Relaxed structures: Pnma LaAsTe(101) on Fm-3m MgO(100)

1 cell of LaAsTe(101) on 6 of MgO(100), with [010] along [001]; the film is strained by +0.0% and −3.6% in the plane and +1.7% along its normal. The learned potential PET-MAD placed the film on the substrate, for up to three pairs of terminations. DFT then relaxed up to 6 Å on each side of the interface, with the rest of the substrate held and the rest of the film rigid, and the same atoms of each slab alone.

The interface (16 As, 16 La, 54 Mg, 54 O and 16 Te atoms), relaxed in r2SCAN+rVV10:
156
Lattice="2.9591 2.9591 0 -8.8772 8.8772 0 0 0 57.6" pbc="T T F"
O 1.477 1.479 6.648
O -1.482 4.438 6.648
O 1.477 4.438 6.648
O -4.441 7.397 6.648
O -1.482 7.398 6.648
O -4.441 10.357 6.648
Mg -0.003 2.959 6.664
Mg 2.956 2.959 6.664
Mg -2.962 5.918 6.664
Mg -0.003 5.918 6.664
Mg -5.921 8.877 6.664
Mg -2.962 8.877 6.664
Mg 1.477 1.479 8.752
O -0.003 2.958 8.771
O 2.956 2.958 8.771
Mg -1.482 4.439 8.752
Mg 1.477 4.439 8.752
O -2.962 5.918 8.771
O -0.003 5.918 8.771
Mg -4.441 7.397 8.752
Mg -1.482 7.397 8.752
O -5.921 8.877 8.771
O -2.962 8.877 8.771
Mg -4.441 10.357 8.752
Mg -0.002 2.959 10.847
Mg 2.957 2.959 10.847
Mg -2.961 5.918 10.847
Mg -0.002 5.918 10.847
Mg -5.92 8.877 10.847
Mg -2.961 8.877 10.847
O 1.478 1.479 10.864
O -1.481 4.438 10.864
O 1.478 4.438 10.864
O -4.44 7.397 10.864
O -1.481 7.397 10.864
O -4.44 10.356 10.864
O 0 0 12.947
Mg -1.48 1.48 12.947
Mg 1.48 1.48 12.947
O -2.959 2.959 12.947
O 0 2.959 12.947
Mg -4.439 4.439 12.947
Mg -1.479 4.439 12.947
O -5.918 5.918 12.947
O -2.959 5.918 12.947
Mg -7.398 7.398 12.947
Mg -4.439 7.398 12.947
O -5.918 8.877 12.947
Mg 0 0 15.039
O -1.48 1.48 15.039
O 1.48 1.48 15.039
Mg -2.959 2.959 15.039
Mg 0 2.959 15.039
O -4.439 4.439 15.039
O -1.479 4.439 15.039
Mg -5.918 5.918 15.039
Mg -2.959 5.918 15.039
O -7.398 7.398 15.039
O -4.439 7.398 15.039
Mg -5.918 8.877 15.039
O 0 0 17.131
Mg -1.48 1.48 17.131
Mg 1.48 1.48 17.131
O -2.959 2.959 17.131
O 0 2.959 17.131
Mg -4.439 4.439 17.131
Mg -1.479 4.439 17.131
O -5.918 5.918 17.131
O -2.959 5.918 17.131
Mg -7.398 7.398 17.131
Mg -4.439 7.398 17.131
O -5.918 8.877 17.131
O -1.484 1.485 19.222
O 1.472 1.487 19.222
Mg -2.967 2.968 19.241
Mg -0.006 2.966 19.218
O -4.427 4.427 19.244
O -1.475 4.435 19.247
Mg -5.91 5.91 19.24
Mg -2.957 5.916 19.249
O -7.398 7.398 19.226
O -4.43 7.389 19.229
Mg -8.87 8.87 19.22
Mg -5.908 8.867 19.233
Mg -1.484 1.485 21.256
O 2.929 2.989 21.312
O -5.906 5.907 21.323
Mg -7.381 7.381 21.331
O -5.913 8.872 21.306
Mg -7.385 10.344 21.304
O -2.927 2.928 21.395
O -0.011 2.971 21.353
Mg -4.432 4.433 21.374
Mg -1.487 4.447 21.388
O -2.946 5.906 21.352
Mg -4.434 7.393 21.356
O 1.451 1.506 23.303
Mg 0.015 2.947 23.404
Mg -5.92 5.921 23.437
O -7.386 7.387 23.39
Mg -5.855 11.771 23.391
O -4.445 4.445 23.459
O -1.449 4.41 23.486
Mg -2.973 5.932 23.492
O -4.436 7.396 23.453
Mg -5.912 8.871 23.479
Mg -3.007 3.008 23.587
O -1.437 1.44 23.918
Te -6.836 9.844 26.293
La -1.203 1.243 26.4
Te -3.343 3.39 27.131
As -4.174 7.184 28.225
La -7.38 7.43 28.321
As -0.18 3.185 28.671
As -0.639 0.686 29.369
La -2.286 5.291 29.602
As -5.521 5.571 29.83
Te -6.363 9.374 30.64
La 0.363 2.64 31.733
Te -2.832 2.878 31.802
Te -3.648 6.661 32.531
La -6.844 6.9 32.604
Te -0.115 0.179 33.737
As -0.931 3.918 34.562
La -4.139 4.164 34.586
As -5.813 8.783 35.04
As -6.266 6.375 35.682
La 0.928 2.107 36.139
As -2.278 2.356 36.163
Te -3.105 6.096 36.986
La -5.251 8.254 38.122
Te -8.446 8.493 38.191
Te -0.385 3.398 38.92
La -3.581 3.637 38.992
Te -5.729 5.793 40.125
La -0.876 0.901 40.974
As -6.545 9.532 40.951
As -2.55 5.52 41.428
As -3.003 3.112 42.071
La -4.686 7.722 42.528
As -7.893 7.971 42.552
Te 0.158 2.833 43.374
La -1.988 4.991 44.51
Te -5.183 5.23 44.579
Te -5.999 9.012 45.309
La -0.318 0.374 45.381
Te -2.479 2.526 46.547
As -3.256 6.263 47.39
La -6.502 6.554 47.45
As 0.677 2.335 47.709
As -8.642 8.701 48.391
La -1.445 4.457 48.943
As -4.664 4.701 48.927
Te -5.52 8.52 49.814
La 1.215 1.804 50.514
Te -1.929 1.984 51.086

The strained slab of Pnma LaAsTe(101) alone (16 As, 16 La and 16 Te atoms), relaxed in r2SCAN+rVV10:
48
Lattice="2.9591 2.9591 0 -8.8772 8.8772 0 0 0 38.4" pbc="T T F"
Te -6.78 9.803 6.663
La -1.04 1.102 7.163
Te -3.171 3.24 7.972
As -4.099 7.127 8.824
La -7.326 7.394 8.863
As -0.133 3.152 9.32
As -0.564 0.629 10.004
La -2.242 5.268 10.331
As -5.488 5.557 10.426
Te -6.266 9.296 11.246
La 0.449 2.572 12.377
Te -2.746 2.811 12.446
Te -3.562 6.594 13.176
La -6.758 6.833 13.248
Te -0.029 0.112 14.381
As -0.846 3.851 15.206
La -4.054 4.097 15.23
As -5.727 8.716 15.684
As -6.181 6.308 16.326
La 1.014 2.04 16.783
As -2.193 2.289 16.808
Te -3.019 6.029 17.63
La -5.165 8.187 18.766
Te -8.36 8.426 18.835
Te -0.299 3.331 19.564
La -3.495 3.57 19.636
Te -5.643 5.726 20.769
La -0.791 0.834 21.619
As -6.46 9.465 21.595
As -2.464 5.453 22.072
As -2.918 3.045 22.715
La -4.601 7.655 23.172
As -7.807 7.903 23.196
Te 0.244 2.766 24.018
La -1.902 4.924 25.154
Te -5.097 5.163 25.224
La -0.232 0.307 26.025
Te -5.913 8.945 25.953
Te -2.393 2.459 27.191
As -3.17 6.196 28.034
La -6.417 6.487 28.094
As 0.762 2.268 28.354
As -8.556 8.634 29.035
La -1.36 4.39 29.587
As -4.578 4.634 29.571
Te -5.435 8.453 30.458
La 1.3 1.736 31.158
Te -1.843 1.917 31.73
